Relaxed surfaces of GeSiO4 (P3121)

Miller indices refer to the conventional cell with roughly a = 5.0 Å, c = 11.2 Å. A slab's termination, or an adsorbate's site, needn't be the most stable one. Unless it was free, the lattice is the bulk crystal's, which may come from another functional.

A (01-12) slab with H added as an adsorbate (9 Ge, 1 H, 36 O and 9 Si atoms, net moment 1 μB), relaxed in RPBE with the first 36 atoms held:
55
Lattice="5.1299 0 0 0 14.4275 0 0 0 23.7115" pbc="T T F"
O 2.866 0.229 6.124
O 0.536 7.328 6.051
O 3.501 2.773 6.815
O 0.969 10.084 6.838
O 2.832 5.628 6.929
O 0.344 12.724 7.044
O 0.395 4.812 7.117
Si 1.283 6.193 7.078
O 2.871 11.939 7.146
Ge 3.838 13.421 7.102
Si 2.929 1.345 7.407
Ge 0.353 8.536 7.435
Ge 3.888 4.331 7.569
Si 1.339 11.517 7.573
O 3.964 0.354 8.286
O 1.6 1.664 8.352
O 1.288 7.284 8.352
O 4.056 8.904 8.469
O 1.361 11.196 9.2
O 3.985 3.962 9.316
Ge 1.366 1.457 10.137
Si 3.927 8.667 10.131
O 0.794 5.53 10.285
O 3.398 12.869 10.303
O 0.312 0.088 10.513
O 2.975 7.364 10.45
Si 4.97 4.229 10.606
Ge 2.398 11.442 10.606
O 0.312 8.369 10.698
O 2.975 1.093 10.761
O 0.794 2.927 10.926
O 3.398 10.016 10.909
Ge 1.366 7 11.075
Si 3.927 14.218 11.08
O 3.985 4.495 11.895
O 1.361 11.689 12.011
O 4.025 13.991 12.743
O 1.492 6.68 12.817
O 1.241 1.179 12.854
Ge 3.862 4.105 13.63
Si 1.414 11.42 13.641
O 3.455 8.242 13.818
Ge 0.314 14.357 13.778
O 0.47 10.139 14.037
Si 1.258 2.262 14.13
O 0.376 3.653 14.117
Si 2.483 6.948 14.108
O 2.957 11.135 14.117
O 2.818 2.793 14.265
O 3.405 5.606 14.433
O 0.925 12.819 14.385
Ge 3.964 9.748 14.686
O 0.51 1.137 15.164
O 1.595 7.273 15.462
H 1.075 6.532 15.809

A (01-12) slab (9 Ge, 36 O and 9 Si atoms), relaxed in RPBE with the first 36 atoms held:
54
Lattice="5.1299 0 0 0 14.4275 0 0 0 23.7115" pbc="T T F"
O 2.866 0.229 6.124
O 0.536 7.328 6.051
O 3.501 2.773 6.815
O 0.969 10.084 6.838
O 2.832 5.628 6.929
O 0.344 12.724 7.044
O 0.395 4.812 7.117
Si 1.283 6.193 7.078
O 2.871 11.939 7.146
Ge 3.838 13.421 7.102
Si 2.929 1.345 7.407
Ge 0.353 8.536 7.435
Ge 3.888 4.331 7.569
Si 1.339 11.517 7.573
O 3.964 0.354 8.286
O 1.6 1.664 8.352
O 1.288 7.284 8.352
O 4.056 8.904 8.469
O 1.361 11.196 9.2
O 3.985 3.962 9.316
Ge 1.366 1.457 10.137
Si 3.927 8.667 10.131
O 0.794 5.53 10.285
O 3.398 12.869 10.303
O 0.312 0.088 10.513
O 2.975 7.364 10.45
Si 4.97 4.229 10.606
Ge 2.398 11.442 10.606
O 0.312 8.369 10.698
O 2.975 1.093 10.761
O 0.794 2.927 10.926
O 3.398 10.016 10.909
Ge 1.366 7 11.075
Si 3.927 14.218 11.08
O 3.985 4.495 11.895
O 1.361 11.689 12.011
O 4.056 13.979 12.742
O 1.288 1.172 12.858
O 1.6 6.789 12.859
O 3.964 8.102 12.92
Ge 3.889 4.125 13.642
Si 1.339 11.367 13.638
Si 2.931 7.11 13.801
Ge 0.354 14.348 13.774
Si 1.285 2.263 14.133
O 0.396 3.642 14.094
Ge 3.838 9.462 14.104
O 2.871 10.945 14.066
O 0.345 10.158 14.165
O 2.833 2.828 14.282
O 3.504 5.684 14.395
O 0.967 12.799 14.374
O 2.868 8.227 15.083
O 0.539 1.126 15.16

A (10-10) slab (18 Ge, 72 O and 18 Si atoms), relaxed in r2SCAN with the first 40 atoms held:
108
Lattice="9.8995 0 0 0 11.0631 0 0 0 26.7598" pbc="T T F"
Si 4.746 1.844 11.237
Si 9.695 1.844 11.237
Ge 4.741 7.375 11.237
Ge 9.69 7.375 11.237
O 0.734 3.088 11.692
O 5.684 3.088 11.692
O 0.776 8.704 11.774
O 5.726 8.704 11.774
O 3.79 1.328 12.439
O 8.739 1.328 12.439
O 3.74 6.775 12.516
O 8.69 6.775 12.516
O 2.95 4.288 12.972
O 7.9 4.288 12.972
O 2.859 9.735 12.976
O 7.808 9.735 12.976
Ge 1.342 3.688 13.199
Ge 6.292 3.688 13.199
Si 1.34 9.219 13.203
Si 6.289 9.219 13.203
Ge 3.817 0 13.561
Ge 8.767 0 13.561
Si 3.814 5.532 13.557
Si 8.764 5.532 13.557
O 0.384 5.016 13.784
O 5.334 5.016 13.784
O 0.476 10.463 13.788
O 5.425 10.463 13.788
O 1.265 7.975 14.244
O 6.215 7.975 14.244
O 1.315 2.359 14.321
O 6.264 2.359 14.321
O 3.251 6.047 14.986
O 8.201 6.047 14.986
O 3.209 0.6 15.067
O 8.159 0.6 15.067
Si 2.271 1.844 15.523
Si 7.221 1.844 15.523
Ge 2.266 7.375 15.523
Ge 7.215 7.375 15.523
O 9.283 3.027 7.345
O 4.498 8.646 7.411
O 2.466 3.365 7.589
O 7.82 9.015 7.632
Ge 6.204 8.421 7.863
Si 0.916 2.981 8.034
O 6.387 6.737 8.09
O 1.057 1.366 8.191
O 6.81 1.699 8.324
O 5.035 4.456 8.357
O 1.088 6.609 8.396
Ge 8.068 2.98 8.63
O 0.386 9.714 8.601
Ge 3.542 3.783 8.947
Si 4.026 9.336 8.867
Si 8.788 9.258 8.974
O 5.652 9.933 8.99
O 2.96 10.51 8.986
O 7.467 4.548 9.092
Si 6.108 5.445 9.059
Ge 1.293 0.011 9.212
O 0.649 4.007 9.246
Ge 6.688 0.358 9.455
Si 1.314 5.545 9.485
O 8.143 10.556 9.742
O 3.895 2.336 9.929
O 2.878 5.078 9.877
O 8.657 7.99 9.96
O 3.835 8.181 9.965
O 8.638 2.22 10.091
O 5.697 6.07 10.518
O 0.812 0.607 10.782
O 5.758 0.633 10.873
O 0.741 5.968 10.97
O 3.224 8.778 15.787
O 8.228 3.058 15.887
O 3.29 3.08 15.978
O 8.166 8.682 16.244
O 1.217 1.47 16.672
O 6.366 1.355 16.83
O 6.305 6.569 16.792
O 1.236 6.763 16.803
O 5.356 9.677 16.878
O 0.713 4.198 17.019
Ge 9.158 3.334 17.305
Si 3.794 9.205 17.273
O 3.124 10.74 17.512
Ge 3.766 3.676 17.551
Si 8.58 9.309 17.701
O 0.04 10.205 17.666
O 5.431 4.243 17.778
O 8.122 4.817 17.774
Si 1.361 5.494 17.787
Ge 6.016 10.97 17.812
Si 6.497 5.417 17.894
Ge 0.64 0.71 18.13
O 2.857 5.035 18.16
O 9.281 1.99 18.433
O 3.574 8.141 18.363
O 7.508 10.299 18.404
O 3.529 2.32 18.569
Si 3.388 0.704 18.724
O 8.862 8.018 18.671
Ge 8.676 6.335 18.899
O 0.391 5.74 19.129
O 4.939 0.322 19.17
O 6.969 6.113 19.348
O 1.856 0.658 19.413
